Relaxed surfaces of LuBi (Fm-3m)

Miller indices refer to the conventional cell with roughly a = 6.2 Å. A slab's termination, or an adsorbate's site, needn't be the most stable one. Unless it was free, the lattice is the bulk crystal's, which may come from another functional.

A (100) slab (5 Bi and 5 Lu atoms), relaxed in r2SCAN+rVV10:
10
Lattice="4.3611 0 0 0 4.3611 0 0 0 27.5751" pbc="T T F"
Bi 0 0 7.455
Lu 2.181 2.181 7.755
Lu 0 0 10.653
Bi 2.181 2.181 10.738
Bi 0 0 13.788
Lu 2.181 2.181 13.788
Bi 2.181 2.181 16.837
Lu 0 0 16.922
Lu 2.181 2.181 19.82
Bi 0 0 20.12

A (110) slab (14 Bi and 14 Lu atoms), relaxed in r2SCAN+rVV10:
28
Lattice="6.1676 0 0 0 8.7223 0 0 0 30.504" pbc="T T F"
Bi 3.084 0.005 7.479
Lu 0 0.014 7.966
Bi 0 6.404 9.725
Bi 0 2.315 9.758
Lu 3.084 6.755 9.85
Lu 3.084 1.975 9.854
Bi 3.084 4.361 11.864
Lu 0 8.698 11.938
Lu 0 4.384 11.972
Bi 3.084 0.004 12.101
Bi 0 2.168 14.129
Lu 3.084 2.243 14.188
Lu 3.084 6.481 14.17
Bi 0 6.554 14.179
Lu 0 0.06 16.334
Lu 0 4.299 16.316
Bi 3.084 8.71 16.325
Bi 3.084 4.374 16.375
Bi 0 6.537 18.403
Lu 3.084 2.157 18.532
Bi 0 2.181 18.64
Lu 3.084 6.566 18.566
Bi 3.084 4.227 20.746
Lu 0 4.567 20.65
Lu 0 8.509 20.654
Bi 3.084 0.138 20.779
Lu 3.084 6.527 22.538
Bi 0 6.536 23.025

A (310) slab (30 Bi and 30 Lu atoms), relaxed in r2SCAN+rVV10:
60
Lattice="6.1676 0 0 0 19.5036 0 0 0 29.8677" pbc="T T F"
Bi 3.084 4.006 7.426
Lu 0 4.205 7.864
Bi 0 16.603 8.352
Bi 0 7.037 8.518
Lu 3.084 6.792 8.768
Lu 3.084 16.823 8.768
Bi 3.084 0.135 9.443
Bi 3.084 9.77 9.473
Lu 0 19.365 9.682
Lu 0 9.751 9.811
Lu 3.084 3.004 10.389
Bi 0 12.702 10.355
Bi 0 2.882 10.541
Lu 3.084 12.51 10.715
Lu 0 15.588 11.327
Bi 3.084 15.547 11.448
Lu 0 5.864 11.518
Bi 3.084 5.857 11.602
Lu 3.084 18.551 12.443
Lu 3.084 8.78 12.524
Bi 0 18.51 12.523
Bi 0 8.75 12.609
Bi 3.084 1.97 13.404
Lu 0 11.76 13.372
Lu 0 1.932 13.52
Bi 3.084 11.681 13.575
Bi 0 14.656 14.371
Lu 3.084 14.661 14.384
Bi 0 4.865 14.469
Lu 3.084 4.867 14.467
Lu 0 17.562 15.401
Bi 3.084 17.564 15.399
Lu 0 7.768 15.484
Bi 3.084 7.774 15.497
Lu 3.084 0.994 16.348
Bi 0 10.748 16.293
Bi 0 0.956 16.463
Lu 3.084 10.669 16.496
Bi 3.084 3.92 17.345
Lu 0 13.649 17.344
Bi 3.084 13.679 17.258
Lu 0 3.878 17.425
Bi 0 16.572 18.265
Lu 3.084 16.565 18.349
Bi 0 6.882 18.42
Lu 3.084 6.841 18.541
Lu 0 9.92 19.152
Bi 3.084 0.044 19.327
Bi 3.084 9.727 19.513
Lu 0 19.426 19.478
Lu 3.084 12.678 20.057
Lu 3.084 3.064 20.186
Bi 0 2.791 20.425
Bi 0 12.659 20.395
Lu 0 5.606 21.1
Lu 0 15.637 21.1
Bi 3.084 15.392 21.349
Bi 3.084 5.826 21.516
Lu 3.084 18.224 22.004
Bi 0 18.423 22.442

A (310) slab (15 Bi and 15 Lu atoms), relaxed in r2SCAN+rVV10:
30
Lattice="6.1676 0 0 0 9.7518 0 0 0 28.8925" pbc="T T F"
Bi 3.084 3.966 7.404
Lu 0 4.175 7.8
Bi 0 6.998 8.48
Lu 3.084 6.761 8.752
Bi 3.084 9.735 9.439
Lu 0 9.686 9.763
Lu 3.084 2.9 10.36
Bi 0 2.919 10.499
Lu 0 5.871 11.499
Bi 3.084 5.815 11.572
Lu 3.084 8.784 12.485
Bi 0 8.762 12.579
Lu 0 1.979 13.434
Bi 3.084 1.963 13.421
Bi 0 4.876 14.446
Lu 3.084 4.876 14.446
Lu 0 7.773 15.458
Bi 3.084 7.788 15.471
Bi 0 0.989 16.314
Lu 3.084 0.967 16.408
Bi 3.084 3.937 17.32
Lu 0 3.881 17.394
Bi 0 6.833 18.394
Lu 3.084 6.852 18.533
Lu 0 0.066 19.129
Bi 3.084 0.016 19.454
Lu 3.084 2.991 20.141
Bi 0 2.754 20.413
Lu 0 5.577 21.092
Bi 3.084 5.785 21.489

A (210) slab (11 Bi and 11 Lu atoms), relaxed in r2SCAN+rVV10:
22
Lattice="6.1676 0 0 -3.0838 6.8956 0 0 0 29.0311" pbc="T T F"
Bi 3.084 0.032 7.417
Lu 0 0.171 7.886
Bi 0 2.879 8.908
Lu 3.084 2.583 9.109
Lu 0 5.577 10.25
Bi 3.084 5.445 10.379
Lu 0 1.396 11.732
Bi 3.084 1.37 11.818
Bi 0 4.163 13.079
Lu 3.084 4.125 13.19
Bi 0 0 14.516
Lu 3.084 0 14.516
Lu 0 2.771 15.841
Bi 3.084 2.732 15.952
Bi 0 5.526 17.213
Lu 3.084 5.5 17.299
Bi 0 1.451 18.652
Lu 3.084 1.318 18.781
Lu 0 4.312 19.922
Bi 3.084 4.016 20.123
Lu 3.084 6.724 21.145
Bi 0 6.863 21.614
